Relaxed structures: Fm-3m ScSe(100) on R-3 CaPtF6(11-20)

6 cells of ScSe(100) on 2 of CaPtF6(11-20), with [01-3] along [1-100]; the film is strained by +3.0% and −4.9% in the plane and +0.5% along its normal. The learned potential PET-MAD placed the film on the substrate, for up to three pairs of terminations. DFT then relaxed up to 6 Å on each side of the interface, with the rest of the substrate held and the rest of the film rigid, and the same atoms of each slab alone.

The interface (16 Ca, 96 F, 16 Pt, 30 Sc and 30 Se atoms), relaxed in r2SCAN+rVV10:
188
Lattice="-4.4448 7.5686 0 -7.1101 -7.5686 0 0 0 48" pbc="T T F"
F -9.483 -0.838 7.266
F -3.705 -0.838 7.266
F -8.39 1.841 7.874
F -2.613 1.841 7.874
F -6.891 -0.523 8.031
F -1.114 -0.523 8.031
Pt -8.576 0.059 8.694
Pt -2.799 0.059 8.694
Ca -9.315 -3.736 8.899
Ca -3.537 -3.736 8.899
F -7.282 -4.318 9.522
F -10.292 0.657 9.455
F -4.515 0.657 9.455
F -5.95 3.251 9.522
F -8.767 -1.667 9.567
F -2.989 -1.667 9.567
F -7.624 0.885 10.207
F -1.847 0.885 10.207
F -5.91 -2.122 10.345
F -4.577 5.446 10.345
F -4.709 -4.428 10.601
F -3.377 3.14 10.601
Pt -6.437 -3.786 11.209
Ca -5.786 0.011 11.151
Ca -0.008 0.01 11.151
Pt -5.104 3.782 11.209
F -8.171 -3.166 11.821
F -6.839 4.403 11.821
F -6.903 -5.473 12.033
F -5.57 2.096 12.033
F -9.637 -0.653 12.17
F -3.86 -0.653 12.17
F -5.566 -3.21 12.83
F -4.234 4.359 12.83
F -8.359 1.724 12.887
F -2.582 1.724 12.887
F -6.961 -0.619 13.014
F -1.184 -0.619 13.014
Ca -3.555 -3.784 13.722
Pt -8.666 0 13.722
Pt -2.889 0 13.722
Ca -2.222 3.784 13.722
F -10.371 0.619 14.43
F -4.594 0.619 14.43
F -9 -1.717 14.578
F -3.222 -1.717 14.578
F -7.398 -4.444 14.692
F -6.066 3.125 14.692
F -7.712 0.659 15.286
F -1.934 0.659 15.286
F -6.11 -2.067 15.4
F -4.778 5.501 15.4
F -4.739 -4.403 15.548
F -3.406 3.166 15.548
Pt -6.444 -3.784 16.256
Ca -5.777 0 16.256
Ca 0 0 16.256
Pt -5.111 3.784 16.256
F -8.149 -3.166 16.964
F -6.816 4.403 16.964
F -6.777 -5.501 17.112
F -5.445 2.067 17.112
F -9.621 -0.659 17.226
F -3.843 -0.659 17.226
F -5.489 -3.125 17.82
F -4.157 4.444 17.82
F -8.333 1.717 17.934
F -2.555 1.717 17.934
F -6.961 -0.619 18.082
F -1.184 -0.619 18.082
Ca -3.555 -3.784 18.79
Pt -8.666 0 18.79
Pt -2.889 0 18.79
Ca -2.222 3.784 18.79
F -10.371 0.619 19.498
F -4.594 0.619 19.498
F -9 -1.717 19.645
F -3.222 -1.717 19.645
F -7.398 -4.444 19.76
F -6.066 3.125 19.76
F -7.712 0.659 20.354
F -1.934 0.659 20.354
F -6.11 -2.067 20.468
F -4.778 5.501 20.468
F -4.739 -4.403 20.615
F -3.406 3.166 20.615
Pt -6.444 -3.784 21.324
Ca -5.777 0 21.324
Ca 0 0 21.324
Pt -5.111 3.784 21.324
F -8.2 -3.285 21.981
F -6.865 4.241 22.017
F -6.487 -5.517 22.169
F -5.125 2.046 22.161
F -4.049 -0.904 22.356
F -10.021 -0.925 22.62
F -1.583 1.15 22.799
F -7.36 1.281 22.831
F -5.381 -3.299 22.92
F -1.229 -1.258 22.945
F -4.009 4.209 22.899
F -7.048 -1.254 23.088
Ca -2.019 3.011 23.569
Ca -7.894 3.094 23.644
Pt -2.926 -0.811 23.922
Pt -8.682 -0.653 24.053
Ca -4.296 5.693 24.568
F -7.443 -4.053 24.79
F -6.153 4.097 24.889
Ca -6.217 -2.294 24.979
F -4.582 -0.564 24.979
F -10.292 -0.02 25.041
F -3.064 3.977 25.445
F -4.223 -3.223 25.504
F -1.686 -0.741 25.525
F -7.443 -0.491 25.57
F -4.488 2.049 26.105
F -8.256 1.964 26.339
Sc -2.613 -2.404 26.352
F -5.013 4.94 27.007
Pt -5.678 0.828 27.119
Pt -9.955 1.288 27.139
F -6.444 -2.576 27.308
Sc -3.633 3.493 27.286
F -3.34 -1.004 27.603
F -7.213 -6.993 27.844
F -9.264 -2.791 27.79
F -7.325 3.894 27.859
F -2.706 1.843 27.958
F -7.205 -0.113 28.14
Sc -7.689 1.999 28.314
Sc -7.591 -2.109 28.744
Sc -3.82 0.428 28.91
Sc -6.519 -6.427 29.61
Se -5.036 2.795 29.848
Se -8.117 -4.339 30.222
Se -5.428 -1.192 30.318
Se -1.577 -0.486 30.304
Se -4.558 -4.722 30.438
Se -9.371 -0.856 30.37
Sc -5.457 2.929 32.285
Sc -8.687 -4.598 32.613
Sc -5.155 -0.869 32.737
Sc -1.351 -0.78 32.72
Sc -9.014 -0.864 32.813
Sc -4.795 -4.652 32.875
Se -6.64 -6.508 33.176
Se -6.935 -2.741 33.229
Se -3.043 -2.729 33.162
Se -7.177 1.052 33.178
Se -3.418 1.108 33.161
Se -3.728 4.784 33.15
Sc -6.635 -6.515 35.886
Se -8.709 -4.623 35.886
Se -4.857 -4.623 35.886
Sc -6.931 -2.731 35.886
Sc -3.08 -2.731 35.886
Se -9.005 -0.839 35.886
Se -5.154 -0.839 35.886
Se -1.302 -0.839 35.886
Sc -7.228 1.053 35.886
Sc -3.376 1.053 35.886
Se -5.45 2.946 35.886
Sc -3.673 4.838 35.886
Se -6.635 -6.526 38.535
Se -6.931 -2.741 38.535
Se -3.08 -2.741 38.535
Se -7.228 1.043 38.535
Se -3.376 1.043 38.535
Se -3.673 4.827 38.535
Sc -8.707 -4.635 38.718
Sc -4.856 -4.635 38.718
Sc -9.004 -0.85 38.718
Sc -5.152 -0.85 38.718
Sc -1.301 -0.85 38.718
Sc -5.449 2.934 38.718
Sc -6.632 -6.527 41.104
Sc -6.928 -2.743 41.104
Sc -3.077 -2.743 41.104
Sc -7.225 1.041 41.104
Sc -3.373 1.041 41.104
Sc -3.67 4.826 41.104
Se -8.707 -4.635 41.513
Se -4.855 -4.635 41.513
Se -9.004 -0.85 41.513
Se -5.152 -0.85 41.513
Se -1.3 -0.85 41.513
Se -5.449 2.934 41.513

The strained slab of Fm-3m ScSe(100) alone (30 Sc and 30 Se atoms), relaxed in r2SCAN+rVV10:
60
Lattice="-4.4448 7.5686 0 -7.1101 -7.5686 0 0 0 25.6" pbc="T T F"
Se -8.807 -3.376 7.053
Se -4.955 -3.376 7.053
Se -9.104 0.408 7.053
Se -5.252 0.408 7.053
Se -1.4 0.408 7.053
Se -5.549 4.192 7.053
Sc -6.733 -5.268 7.535
Sc -7.03 -1.484 7.535
Sc -3.178 -1.484 7.535
Sc -7.326 2.3 7.535
Sc -3.475 2.3 7.535
Sc -3.771 6.084 7.535
Sc -8.808 -3.375 9.846
Sc -4.957 -3.375 9.846
Sc -9.105 0.409 9.846
Sc -5.253 0.409 9.846
Sc -1.402 0.409 9.846
Sc -5.55 4.193 9.846
Se -6.735 -5.267 10.135
Se -7.031 -1.483 10.135
Se -3.18 -1.483 10.135
Se -7.328 2.301 10.135
Se -3.476 2.301 10.135
Se -3.773 6.086 10.135
Sc -6.737 -5.263 12.806
Se -8.811 -3.371 12.806
Se -4.959 -3.37 12.806
Sc -7.033 -1.478 12.806
Sc -3.181 -1.478 12.806
Se -9.107 0.414 12.806
Se -5.256 0.414 12.806
Se -1.404 0.414 12.806
Sc -7.33 2.306 12.806
Sc -3.478 2.306 12.806
Se -5.552 4.198 12.806
Sc -3.775 6.09 12.806
Se -6.737 -5.273 15.455
Se -7.033 -1.489 15.455
Se -3.182 -1.489 15.455
Se -7.33 2.295 15.455
Se -3.478 2.295 15.455
Se -3.775 6.08 15.455
Sc -8.809 -3.382 15.638
Sc -4.957 -3.382 15.638
Sc -9.106 0.402 15.638
Sc -5.254 0.402 15.638
Sc -1.402 0.402 15.638
Sc -5.551 4.186 15.638
Sc -6.734 -5.275 18.024
Sc -7.03 -1.49 18.024
Sc -3.179 -1.49 18.024
Sc -7.327 2.294 18.024
Sc -3.475 2.294 18.024
Sc -3.772 6.078 18.024
Se -8.809 -3.382 18.433
Se -4.957 -3.382 18.433
Se -9.105 0.402 18.433
Se -5.254 0.402 18.433
Se -1.402 0.402 18.433
Se -5.55 4.186 18.433
